Relaxed structures from a DFT study of an ordered monolayer of the carboxylic acid C7H6O2 (R-COOH → RCOO* + H*, R = phenyl, H* on a surface anion) on bare monoclinic WO3(001)

They can include metastable forms, forms that only their symmetry keeps from distorting, and reference structures, such as a clean host or a free molecule. Many lattices were held, and may come from another functional. Learned potentials proposed many of the starting structures, and made any amorphous part.

A slab (14 C, 12 H, 52 O and 16 W atoms), relaxed in rev-vdW-DF2 with the first 32 atoms held:
94
Lattice="5.1873 5.2081 0 -5.2289 5.2081 0 0 0 42" pbc="T T F"
O -1.098 1.441 1.007
O -0.805 6.32 1
O -2.29 4.812 2.746
O 2.88 4.854 2.699
W -1.08 6.256 2.661
W 4.048 6.331 2.661
O -4.856 5.127 2.781
O -2.564 7.489 2.782
O 0.109 2.528 3.24
O 0.368 5.108 3.168
O 2.628 7.508 3.171
O 0.051 7.768 3.194
W 1.564 3.659 3.407
W -3.744 3.763 3.408
O 4.067 5.947 4.964
O -1.424 6.228 4.975
O 1.916 3.687 5.095
O -3.694 4.072 5.104
W -1.072 1.102 6.664
O 0.459 2.131 6.727
O -2.209 2.538 6.728
O 0.05 4.708 6.725
W -1.014 6.202 6.665
O 0.395 7.387 6.666
O 2.626 5.152 7.223
O -2.19 7.699 7.233
O -0.018 9.959 7.222
W 1.601 3.622 7.293
W -3.709 3.694 7.293
O -2.533 5.107 7.284
O -0.984 1.367 8.868
O -0.675 6.237 8.857
O 1.184 3.587 9.008
O 1.513 8.443 8.997
O 3.114 4.648 10.537
O -2.033 4.604 10.628
O -4.628 5.112 10.622
W 4.233 6.136 10.588
W -1.044 6.195 10.592
O -2.567 7.26 10.605
O 0.533 5.149 11.141
O 2.68 7.218 11.128
O 0.024 7.741 11.123
O 0.085 2.472 11.21
W 1.569 3.599 11.16
W 1.611 8.739 11.153
O 4.235 5.718 12.765
O -1.382 6.157 12.782
O 2.03 3.559 12.863
O -3.501 3.913 12.878
O 0.6 7.181 14.426
O 0.664 1.905 14.528
O -1.935 2.417 14.509
O 0.097 4.559 14.517
W 4.313 5.995 14.509
W -0.951 6.157 14.498
W -3.422 3.452 15.015
O 2.725 5.059 15.026
O 0.126 9.707 14.991
W 1.589 3.511 15.052
O -2.42 5.034 15.126
O -1.976 7.665 15.084
O -0.76 1.172 16.709
O -0.405 6.081 16.718
H -1.471 8.12 16.657
O 1.748 8.224 16.718
O 1.28 3.416 16.753
H -3.697 5.499 17.298
O -1.065 8.069 17.575
H -2.403 2.566 17.716
C -0.419 6.919 17.656
C -0.742 1.564 17.896
H 0.916 4.697 18.343
O -1.676 2.336 18.409
C -3.779 5.707 18.364
C 0.321 1.173 18.844
H -1.905 4.777 18.875
C 0.265 6.671 18.939
C 0.918 5.445 19.139
C -2.774 5.323 19.245
H -0.222 8.608 19.773
C 0.274 7.651 19.944
C 0.209 1.477 20.211
C 1.572 5.199 20.344
H 2.079 4.242 20.496
H -0.676 2.004 20.573
C -2.879 5.629 20.605
C -4.002 6.31 21.086
C 0.932 7.397 21.145
H -2.078 5.338 21.289
C 1.578 6.172 21.348
H 0.948 8.162 21.924
H 1.145 1.343 22.149
H 2.093 5.979 22.292

A slab (14 C, 12 H, 52 O and 16 W atoms), relaxed in rev-vdW-DF2 with the first 32 atoms held:
94
Lattice="5.1873 5.2081 0 -5.2289 5.2081 0 0 0 42" pbc="T T F"
O -1.098 1.441 1.007
O -0.805 6.32 1
O -2.29 4.812 2.746
O 2.88 4.854 2.699
W -1.08 6.256 2.661
W 4.048 6.331 2.661
O -4.856 5.127 2.781
O -2.564 7.489 2.782
O 0.109 2.528 3.24
O 0.368 5.108 3.168
O 2.628 7.508 3.171
O 0.051 7.768 3.194
W 1.564 3.659 3.407
W -3.744 3.763 3.408
O 4.067 5.947 4.964
O -1.424 6.228 4.975
O 1.916 3.687 5.095
O -3.694 4.072 5.104
W -1.072 1.102 6.664
O 0.459 2.131 6.727
O -2.209 2.538 6.728
O 0.05 4.708 6.725
W -1.014 6.202 6.665
O 0.395 7.387 6.666
O 2.626 5.152 7.223
O -2.19 7.699 7.233
O -0.018 9.959 7.222
W 1.601 3.622 7.293
W -3.709 3.694 7.293
O -2.533 5.107 7.284
O -0.984 1.367 8.868
O -0.675 6.237 8.857
O 1.219 3.575 9.014
O 1.493 8.456 9.002
W -0.954 0.967 10.6
O -2.043 4.598 10.606
O 3.141 4.654 10.587
W -1.033 6.158 10.584
O -4.629 5.13 10.667
O -2.55 7.256 10.691
O 0.559 5.162 11.075
O 2.671 7.226 11.109
O 0.087 2.502 11.197
W 1.6 3.607 11.181
O 0.015 7.736 11.151
W 1.579 8.744 11.172
O 4.236 5.822 12.813
O -1.3 5.986 12.761
O 1.941 3.649 12.91
O -3.492 3.885 12.902
W -0.971 6.143 14.474
O 0.589 7.157 14.515
W -0.847 0.882 14.56
O 0.669 1.981 14.595
O -1.952 2.456 14.609
O 0.107 4.605 14.885
O -1.961 7.656 14.924
O 0.13 9.749 14.986
W -3.472 3.482 15.089
O 2.763 5.093 15.09
W 1.672 3.561 15.165
O -2.42 5.066 15.183
O -0.69 1.178 16.767
O 1.672 8.279 16.784
O 1.584 3.305 16.876
H -1.786 7.547 17.126
H -3.701 5.402 17.527
O -1.065 6.953 17.452
H -2.435 2.509 17.751
C -0.748 1.539 17.967
H 0.359 5.048 18.059
O -1.725 2.284 18.444
C -3.827 5.665 18.576
C -0.594 7.573 18.586
O -0.976 8.695 18.887
C 0.268 1.174 18.969
C 0.725 5.47 18.997
H -1.992 4.731 19.213
C 0.336 6.757 19.389
H 1.912 3.741 19.48
C -2.872 5.299 19.519
C 1.586 4.729 19.802
C 0.098 1.536 20.316
H -0.789 2.095 20.614
C 0.809 7.299 20.594
C -3.036 5.666 20.857
H 0.496 8.307 20.874
C 2.055 5.269 21.002
C 1.063 1.18 21.254
C 1.663 6.552 21.399
H 2.741 4.686 21.622
H -2.274 5.39 21.592
H 0.936 1.471 22.3
H 2.032 6.972 22.339

A slab (14 C, 12 H, 52 O and 16 W atoms), relaxed in rev-vdW-DF2 with the first 32 atoms held:
94
Lattice="5.1873 5.2081 0 -5.2289 5.2081 0 0 0 42" pbc="T T F"
O -1.098 1.441 1.007
O -0.805 6.32 1
O -2.29 4.812 2.746
O 2.88 4.854 2.699
W -1.08 6.256 2.661
W 4.048 6.331 2.661
O -4.856 5.127 2.781
O -2.564 7.489 2.782
O 0.109 2.528 3.24
O 0.368 5.108 3.168
O 2.628 7.508 3.171
O 0.051 7.768 3.194
W 1.564 3.659 3.407
W -3.744 3.763 3.408
O 4.067 5.947 4.964
O -1.424 6.228 4.975
O 1.916 3.687 5.095
O -3.694 4.072 5.104
W -1.072 1.102 6.664
O 0.459 2.131 6.727
O -2.209 2.538 6.728
O 0.05 4.708 6.725
W -1.014 6.202 6.665
O 0.395 7.387 6.666
O 2.626 5.152 7.223
O -2.19 7.699 7.233
O -0.018 9.959 7.222
W 1.601 3.622 7.293
W -3.709 3.694 7.293
O -2.533 5.107 7.284
O -0.984 1.367 8.868
O -0.675 6.237 8.857
O 1.211 3.568 9.013
O 1.502 8.455 8.999
O -2.027 4.596 10.624
O 3.145 4.639 10.558
W -1.014 6.163 10.597
W 4.224 6.159 10.594
O -4.622 5.131 10.659
O -2.551 7.243 10.682
O 0.573 5.157 11.07
O 2.67 7.218 11.099
O 0.021 7.743 11.13
O 0.085 2.495 11.199
W 1.598 3.586 11.16
W 1.593 8.751 11.158
O 4.221 5.799 12.782
O -1.255 6.032 12.794
O 1.968 3.632 12.885
O -3.488 3.877 12.889
W -0.848 0.864 14.525
W -0.951 6.141 14.533
O 0.639 7.142 14.497
O 0.692 1.93 14.554
O -1.919 2.454 14.611
O 0.116 4.538 14.75
O -1.937 7.693 14.881
O 0.114 9.721 14.963
W -3.472 3.467 15.051
W 1.68 3.542 15.071
O -2.446 5.059 15.115
O 2.747 5.099 15.055
O -0.669 1.125 16.776
O 1.579 3.283 16.804
O -0.603 6.232 16.8
O 1.692 8.304 16.769
H -2.147 8.087 17.39
H -2.29 2.731 17.612
H -3.786 5.229 17.62
C -0.577 6.958 17.82
C -0.645 1.683 17.895
O -1.369 7.996 18.026
H 1.023 4.829 18.083
O -1.522 2.587 18.279
C -3.825 5.676 18.613
C 0.369 1.358 18.923
C 1.113 5.515 18.925
C 0.344 6.686 18.946
H -2.054 4.674 19.322
C -2.857 5.372 19.568
H 2.576 4.314 19.95
C 1.981 5.231 19.977
C 0.448 7.575 20.028
H -0.141 8.493 20.033
C 0.308 1.946 20.197
H -0.499 2.641 20.43
C -2.915 5.963 20.833
C 1.282 1.644 21.147
C 2.087 6.118 21.052
C 1.323 7.289 21.074
H -2.143 5.736 21.574
H 2.775 5.9 21.873
H 1.415 7.989 21.907
H 1.24 2.11 22.134

A slab (7 C, 6 H, 50 O and 16 W atoms), relaxed in rev-vdW-DF2 with the first 32 atoms held:
79
Lattice="5.1873 5.2081 0 -5.2289 5.2081 0 0 0 42" pbc="T T F"
O -1.098 1.441 1.007
O -0.805 6.32 1
O -2.29 4.812 2.746
O 2.88 4.854 2.699
W -1.08 6.256 2.661
W 4.048 6.331 2.661
O -4.856 5.127 2.781
O -2.564 7.489 2.782
O 0.109 2.528 3.24
O 0.368 5.108 3.168
O 2.628 7.508 3.171
O 0.051 7.768 3.194
W 1.564 3.659 3.407
W -3.744 3.763 3.408
O 4.067 5.947 4.964
O -1.424 6.228 4.975
O 1.916 3.687 5.095
O -3.694 4.072 5.104
W -1.072 1.102 6.664
O 0.459 2.131 6.727
O -2.209 2.538 6.728
O 0.05 4.708 6.725
W -1.014 6.202 6.665
O 0.395 7.387 6.666
O 2.626 5.152 7.223
O -2.19 7.699 7.233
O -0.018 9.959 7.222
W 1.601 3.622 7.293
W -3.709 3.694 7.293
O -2.533 5.107 7.284
O -0.984 1.367 8.868
O -0.675 6.237 8.857
O 1.19 3.577 9.011
O 1.52 8.454 9
O 3.107 4.647 10.534
O -4.633 5.109 10.633
W 4.225 6.129 10.576
W -1.02 6.2 10.598
O -2.554 7.261 10.633
O -2.031 4.616 10.655
O 0.539 5.139 11.135
O 2.694 7.223 11.141
O 0.039 7.737 11.127
O 0.088 2.458 11.224
W 1.571 3.581 11.176
W 1.624 8.752 11.186
O 4.213 5.663 12.74
O -1.351 6.159 12.802
O 2.008 3.57 12.889
O -3.513 3.907 12.909
W 4.229 6.083 14.438
O 0.104 2.41 14.505
O 0.512 5.078 14.517
W -1.024 6.234 14.537
O 0.09 7.732 14.581
O 2.728 7.225 14.666
W 1.551 3.6 15.098
O -2.042 4.673 15.089
O -4.734 5.097 15.134
O -2.538 7.271 15.054
W -3.536 3.548 15.178
O 3.099 4.715 15.192
O -0.592 6.265 16.702
O 1.098 3.602 16.782
O 1.59 8.425 16.869
H -1.199 8.675 17.11
H 0.424 4.549 17.904
C -0.477 6.25 17.946
C -1.285 8.573 18.19
H 3.249 5.383 18.496
O 0.088 5.235 18.576
C -0.94 7.358 18.797
C 3.518 4.435 18.97
C -1.021 7.218 20.192
C 3.426 4.292 20.357
H -0.748 6.269 20.655
H 3.083 5.131 20.967
C -1.459 8.289 20.966
H -1.533 8.182 22.049

A slab (7 C, 6 H, 50 O and 16 W atoms), relaxed in rev-vdW-DF2 with the first 32 atoms held:
79
Lattice="5.1873 5.2081 0 -5.2289 5.2081 0 0 0 42" pbc="T T F"
O -1.098 1.441 1.007
O -0.805 6.32 1
O -2.29 4.812 2.746
O 2.88 4.854 2.699
W -1.08 6.256 2.661
W 4.048 6.331 2.661
O -4.856 5.127 2.781
O -2.564 7.489 2.782
O 0.109 2.528 3.24
O 0.368 5.108 3.168
O 2.628 7.508 3.171
O 0.051 7.768 3.194
W 1.564 3.659 3.407
W -3.744 3.763 3.408
O 4.067 5.947 4.964
O -1.424 6.228 4.975
O 1.916 3.687 5.095
O -3.694 4.072 5.104
W -1.072 1.102 6.664
O 0.459 2.131 6.727
O -2.209 2.538 6.728
O 0.05 4.708 6.725
W -1.014 6.202 6.665
O 0.395 7.387 6.666
O 2.626 5.152 7.223
O -2.19 7.699 7.233
O -0.018 9.959 7.222
W 1.601 3.622 7.293
W -3.709 3.694 7.293
O -2.533 5.107 7.284
O -0.984 1.367 8.868
O -0.675 6.237 8.857
O 1.21 3.585 9.013
O 1.53 8.436 8.997
W -0.919 0.926 10.577
O -2.018 4.607 10.646
O 3.132 4.653 10.58
O -4.603 5.109 10.588
W -1.024 6.196 10.597
O -2.547 7.266 10.663
O 0.549 5.157 11.127
O 0.042 7.742 11.117
O 0.097 2.474 11.202
W 1.586 3.606 11.197
O 2.708 7.217 11.158
W 1.635 8.73 11.161
O 4.36 5.677 12.737
O -1.327 6.134 12.815
O 1.96 3.597 12.917
O -3.524 3.908 12.888
O -1.925 2.385 14.506
W 4.362 5.998 14.458
O 0.576 7.233 14.461
W -0.992 6.196 14.55
O 0.144 4.637 14.688
O 0.601 1.963 14.798
W -3.415 3.42 15.044
O -2.034 7.677 15.041
O -2.421 5.014 15.088
O 2.812 5.12 15.12
O 0.153 9.774 15.105
W 1.622 3.595 15.219
O 1.817 8.205 16.74
O -0.6 6.248 16.775
O 1.4 3.582 16.923
H -2.872 5.192 17.312
C -0.828 6.798 17.882
H 0.891 7.657 17.866
C -3.106 5.859 18.136
H -5.125 5.148 18.384
O 0.109 7.493 18.501
C -2.117 6.739 18.589
C -4.36 5.843 18.738
C -2.383 7.599 19.669
C 0.598 1.507 19.797
H -1.61 8.285 20.016
H -0.39 1.509 20.262
C 1.588 2.377 20.263
H 1.372 3.056 21.09

A slab (7 C, 6 H, 50 O and 16 W atoms), relaxed in rev-vdW-DF2 with the first 32 atoms held:
79
Lattice="5.1873 5.2081 0 -5.2289 5.2081 0 0 0 42" pbc="T T F"
O -1.098 1.441 1.007
O -0.805 6.32 1
O -2.29 4.812 2.746
O 2.88 4.854 2.699
W -1.08 6.256 2.661
W 4.048 6.331 2.661
O -4.856 5.127 2.781
O -2.564 7.489 2.782
O 0.109 2.528 3.24
O 0.368 5.108 3.168
O 2.628 7.508 3.171
O 0.051 7.768 3.194
W 1.564 3.659 3.407
W -3.744 3.763 3.408
O 4.067 5.947 4.964
O -1.424 6.228 4.975
O 1.916 3.687 5.095
O -3.694 4.072 5.104
W -1.072 1.102 6.664
O 0.459 2.131 6.727
O -2.209 2.538 6.728
O 0.05 4.708 6.725
W -1.014 6.202 6.665
O 0.395 7.387 6.666
O 2.626 5.152 7.223
O -2.19 7.699 7.233
O -0.018 9.959 7.222
W 1.601 3.622 7.293
W -3.709 3.694 7.293
O -2.533 5.107 7.284
O -0.984 1.367 8.868
O -0.675 6.237 8.857
O 1.206 3.585 9.013
O 1.531 8.435 8.997
W -0.921 0.923 10.576
O -2.02 4.607 10.646
O 3.127 4.652 10.576
O -4.605 5.107 10.584
W -1.027 6.2 10.597
O -2.551 7.266 10.657
O 0.544 5.156 11.129
O 0.04 7.743 11.115
O 0.094 2.472 11.202
W 1.581 3.606 11.195
O 2.706 7.216 11.158
W 1.636 8.73 11.159
O 4.355 5.672 12.732
O -1.336 6.142 12.812
O 1.96 3.595 12.914
O -3.528 3.91 12.885
O -1.929 2.387 14.502
W 4.357 5.994 14.453
W -0.997 6.202 14.548
O 0.57 7.237 14.461
O 0.138 4.641 14.676
O 0.594 1.965 14.789
W -3.415 3.422 15.042
O -2.039 7.681 15.042
O -2.426 5.017 15.086
O 2.805 5.122 15.113
O 0.148 9.776 15.101
W 1.612 3.596 15.21
O 1.816 8.208 16.738
O -0.603 6.247 16.768
O 1.384 3.587 16.913
H -2.867 5.159 17.351
C -0.831 6.799 17.875
H 0.893 7.646 17.866
C -3.109 5.861 18.143
H -5.132 5.162 18.396
O 0.111 7.482 18.499
C -2.125 6.758 18.573
C -4.37 5.87 18.731
C -2.403 7.658 19.616
C 0.576 1.576 19.75
H -1.633 8.356 19.946
H -0.419 1.599 20.2
C 1.562 2.463 20.195
H 1.335 3.176 20.99

A slab (48 O and 16 W atoms), relaxed in rev-vdW-DF2 with the first 32 atoms held:
64
Lattice="5.1873 5.2081 0 -5.2289 5.2081 0 0 0 42" pbc="T T F"
O -1.098 1.441 1.007
O -0.805 6.32 1
O -2.29 4.812 2.746
O 2.88 4.854 2.699
W -1.08 6.256 2.661
W 4.048 6.331 2.661
O -4.856 5.127 2.781
O -2.564 7.489 2.782
O 0.109 2.528 3.24
O 0.368 5.108 3.168
O 2.628 7.508 3.171
O 0.051 7.768 3.194
W 1.564 3.659 3.407
W -3.744 3.763 3.408
O 4.067 5.947 4.964
O -1.424 6.228 4.975
O 1.916 3.687 5.095
O -3.694 4.072 5.104
W -1.072 1.102 6.664
O 0.459 2.131 6.727
O -2.209 2.538 6.728
O 0.05 4.708 6.725
W -1.014 6.202 6.665
O 0.395 7.387 6.666
O 2.626 5.152 7.223
O -2.19 7.699 7.233
O -0.018 9.959 7.222
W 1.601 3.622 7.293
W -3.709 3.694 7.293
O -2.533 5.107 7.284
O -0.984 1.367 8.868
O -0.675 6.237 8.857
O 1.209 3.582 9.015
O 1.504 8.465 9.004
O 3.114 4.66 10.585
W -1.019 6.18 10.588
W 4.22 6.162 10.585
O -2.047 4.617 10.655
O -4.643 5.12 10.671
O -2.55 7.265 10.665
O 0.537 5.146 11.131
O 2.681 7.233 11.127
O 0.023 7.734 11.143
O 0.084 2.48 11.216
W 1.59 3.587 11.205
W 1.594 8.758 11.203
O 4.216 5.756 12.78
O -1.366 6.1 12.783
O 1.973 3.577 12.926
O -3.523 3.871 12.936
W 4.225 6.113 14.492
W -1.046 6.17 14.501
O 0.138 2.404 14.665
O 0.468 5.063 14.733
O 2.735 7.249 14.735
O 0.081 7.646 14.715
O -4.741 5.068 15.135
O -2.472 7.245 15.144
O -2.054 4.688 15.183
O 3.112 4.728 15.218
W 1.602 3.575 15.259
W 1.614 8.749 15.258
O 1.265 3.56 16.937
O 1.544 8.455 16.944
